Relaxed structures: Pnnm NiSb2(101) on Fm-3m TiN(100)

2 cells of NiSb2(101) on 9 of TiN(100), with [11-1] along [011]; the film is strained by +0.9% and −1.5% in the plane and +0.4% along its normal. The learned potential PET-MAD placed the film on the substrate, for up to three pairs of terminations. DFT then relaxed up to 6 Å on each side of the interface, with the rest of the substrate held and the rest of the film rigid, and the same atoms of each slab alone.

The interface (54 N, 16 Ni, 32 Sb and 54 Ti atoms), relaxed in r2SCAN+rVV10:
156
Lattice="8.9787 0 0 0 8.9787 0 0 0 38.4" pbc="T T F"
N 0.001 0 7.32
N 2.994 0 7.32
N 5.987 0 7.32
N 0.001 2.993 7.32
N 2.994 2.993 7.32
N 5.987 2.993 7.32
N 0.001 5.985 7.32
N 2.994 5.985 7.32
N 5.987 5.985 7.32
Ti 1.496 1.494 7.503
Ti 4.489 1.494 7.503
Ti 7.482 1.494 7.503
Ti 1.496 4.487 7.503
Ti 4.489 4.487 7.503
Ti 7.482 4.487 7.503
Ti 1.496 7.48 7.503
Ti 4.489 7.48 7.503
Ti 7.482 7.48 7.503
N 1.496 1.495 9.483
N 4.489 1.495 9.483
N 7.482 1.495 9.483
Ti 2.991 2.991 9.504
Ti 5.984 2.991 9.504
Ti 8.976 2.991 9.504
N 1.496 4.488 9.483
N 4.489 4.488 9.483
N 7.482 4.488 9.483
Ti 2.991 5.984 9.504
Ti 5.984 5.984 9.504
Ti 8.976 5.984 9.504
N 1.496 7.481 9.483
N 4.489 7.481 9.483
N 7.482 7.481 9.483
Ti 2.991 8.977 9.504
Ti 5.984 8.977 9.504
Ti 8.976 8.977 9.504
Ti 1.494 1.496 11.584
Ti 4.487 1.496 11.584
Ti 7.48 1.496 11.584
N -0.001 2.992 11.613
N 2.992 2.992 11.613
N 5.985 2.992 11.613
Ti 1.494 4.489 11.584
Ti 4.487 4.489 11.584
Ti 7.48 4.489 11.584
N -0.001 5.984 11.613
N 2.992 5.984 11.613
N 5.985 5.984 11.613
Ti 1.494 7.482 11.584
Ti 4.487 7.482 11.584
Ti 7.48 7.482 11.584
N -0.001 8.977 11.613
N 2.992 8.977 11.613
N 5.985 8.977 11.613
N 1.494 1.494 13.686
N 4.49 1.494 13.68
N 7.483 1.493 13.682
Ti 2.994 2.991 13.712
Ti 5.984 2.989 13.71
Ti 8.976 2.992 13.717
N 1.494 4.487 13.681
N 4.487 4.489 13.678
N 7.479 4.484 13.679
Ti 2.989 5.985 13.715
Ti 5.984 5.981 13.713
Ti 8.977 5.982 13.705
N 1.495 7.481 13.681
N 4.488 7.479 13.679
N 7.482 7.479 13.676
Ti 0 8.973 13.717
Ti 2.993 8.977 13.712
Ti 5.986 8.976 13.711
Ti 1.516 1.504 15.799
Ti 4.473 1.477 15.786
Ti 7.479 1.483 15.791
N 2.99 2.991 15.838
N 5.985 2.986 15.833
Ti 1.486 4.476 15.79
Ti 4.471 4.468 15.778
Ti 7.506 4.49 15.784
N 0.002 5.984 15.829
N 2.993 5.988 15.843
N 5.974 5.974 15.832
Ti 1.492 7.481 15.784
Ti 4.49 7.506 15.78
Ti 7.482 7.473 15.782
N 2.985 8.973 15.841
N 5.992 8.974 15.84
N 0.006 -0.001 15.855
N 8.976 2.976 15.854
Ti 5.978 2.975 17.827
Ti 2.989 5.996 17.833
Ti 5.965 5.967 17.815
N 7.489 7.438 17.845
Ti 3 0.004 17.898
N 1.492 1.489 17.933
N 4.514 1.511 17.88
N 7.484 1.498 17.923
Ti 2.997 3.015 17.888
Ti 8.972 2.973 17.88
N 1.477 4.507 17.868
N 4.495 4.495 17.907
N 7.439 4.457 17.866
Ti 8.976 5.989 17.876
N 1.502 7.477 17.945
N 4.493 7.462 17.897
Ti 0.008 8.965 17.865
Ti 6.011 8.956 17.878
Sb 8.344 5.117 20.639
Sb 3.725 0.529 20.693
Sb 2.494 3.691 20.684
Sb 6.93 8.335 20.657
Ni 0.22 2.916 21.322
Ni 0.148 7.369 21.31
Ni 4.673 2.792 21.388
Ni 4.717 7.347 21.398
Sb 5.674 5.075 21.686
Sb 2.428 6.367 21.75
Sb 1.145 0.634 21.811
Sb 6.953 1.917 21.789
Sb 8.409 6.813 23.622
Sb 3.874 2.344 23.689
Sb 0.708 3.637 23.657
Sb 5.208 8.144 23.674
Ni 6.148 5.862 24.241
Ni 1.638 1.368 24.304
Ni 6.158 1.418 24.277
Ni 1.692 5.879 24.283
Sb 8.379 0.381 24.961
Sb 7.152 3.647 24.977
Sb 3.914 4.885 24.979
Sb 2.654 8.123 24.976
Sb 5.446 0.817 26.684
Sb 2.227 2.093 26.685
Sb 0.956 5.306 26.684
Sb 6.716 6.582 26.685
Ni 3.196 4.314 27.389
Ni 7.711 4.345 27.39
Ni 3.222 8.835 27.39
Ni 7.685 8.803 27.389
Sb 8.654 2.067 27.999
Sb 5.471 3.369 27.996
Sb 4.164 6.557 27.999
Sb 0.982 7.858 27.996
Sb 3.669 0.623 29.877
Sb 2.429 3.872 29.875
Sb 8.158 5.113 29.877
Sb 6.918 8.361 29.875
Ni 0.159 2.819 30.278
Ni 4.724 2.892 30.279
Ni 4.648 7.308 30.278
Ni 0.234 7.381 30.279
Sb 1.058 0.634 31.081
Sb 6.908 1.992 31.085
Sb 5.548 5.123 31.081
Sb 2.419 6.482 31.085

The strained slab of Pnnm NiSb2(101) alone (16 Ni and 32 Sb atoms), relaxed in r2SCAN+rVV10:
48
Lattice="8.9787 0 0 0 8.9787 0 0 0 24" pbc="T T F"
Sb 3.972 0.368 6.82
Sb 2.66 3.546 6.821
Sb 8.461 4.857 6.82
Sb 7.15 8.035 6.821
Ni 4.823 2.628 7.586
Ni 0.4 2.695 7.586
Ni 0.334 7.118 7.586
Ni 4.889 7.184 7.586
Sb 1.365 0.418 7.953
Sb 7.1 1.664 7.954
Sb 5.854 4.907 7.953
Sb 2.61 6.153 7.954
Sb 3.933 2.252 9.816
Sb 0.776 3.585 9.816
Sb 8.422 6.742 9.816
Sb 5.265 8.074 9.816
Ni 1.69 1.297 10.443
Ni 6.221 1.338 10.443
Ni 1.732 5.827 10.443
Ni 6.18 5.786 10.443
Sb 8.439 0.322 11.132
Sb 7.195 3.568 11.132
Sb 3.95 4.812 11.132
Sb 2.706 8.057 11.132
Sb 5.503 0.739 12.845
Sb 2.284 2.015 12.846
Sb 1.013 5.228 12.845
Sb 6.773 6.505 12.846
Ni 3.253 4.237 13.549
Ni 7.742 8.726 13.549
Ni 7.768 4.268 13.551
Ni 3.279 8.757 13.551
Sb 8.71 1.99 14.16
Sb 5.528 3.291 14.157
Sb 4.221 6.479 14.16
Sb 1.038 7.781 14.157
Sb 3.725 0.546 16.038
Sb 2.485 3.794 16.036
Sb 8.215 5.035 16.038
Sb 6.975 8.284 16.036
Ni 0.215 2.741 16.439
Ni 4.78 2.814 16.439
Ni 4.705 7.231 16.439
Ni 0.291 7.304 16.439
Sb 1.115 0.556 17.242
Sb 6.965 1.915 17.246
Sb 5.604 5.045 17.242
Sb 2.476 6.404 17.246
